Relaxed structures from a DFT study of the gas-phase oxidative addition Rh(C2H4)2(acac) + NH3 → RhH(C2H4)2(acac)(NH2); acac: acetylacetonate

They can include metastable forms and fragments. Learned potentials proposed many of the starting structures.

A free molecule (9 C, 18 H, 1 N, 2 O and 1 Rh atoms, singlet), relaxed in ωB97X-D3(BJ):
31
pbc="F F F"
Rh -0.075 -0.084 -1.199
C -1.612 1.313 -1.946
H -1.238 2.328 -1.787
H -1.878 1.053 -2.975
C -2.103 0.571 -0.883
H -2.116 0.994 0.126
H -2.736 -0.302 -1.059
C 1.869 -1.087 -1.022
H 1.611 -2.139 -1.163
H 2.26 -0.784 -0.047
C 1.987 -0.258 -2.117
H 2.485 0.713 -2.029
H 1.828 -0.659 -3.12
C 1.143 2.508 2.11
H 0.544 3.39 1.839
H 1.127 2.376 3.2
H 2.176 2.703 1.782
C 0.61 1.303 1.363
O 0.606 1.425 0.101
C 0.181 0.188 2.114
H 0.267 0.279 3.197
C -0.347 -1.033 1.636
C -0.741 -2.091 2.646
H -0.17 -3.009 2.441
H -1.806 -2.334 2.512
H -0.566 -1.776 3.683
O -0.537 -1.36 0.43
H 0.29 0.775 -2.433
N -0.621 -1.551 -2.441
H -1.322 -1.231 -3.106
H -1.116 -2.22 -1.853
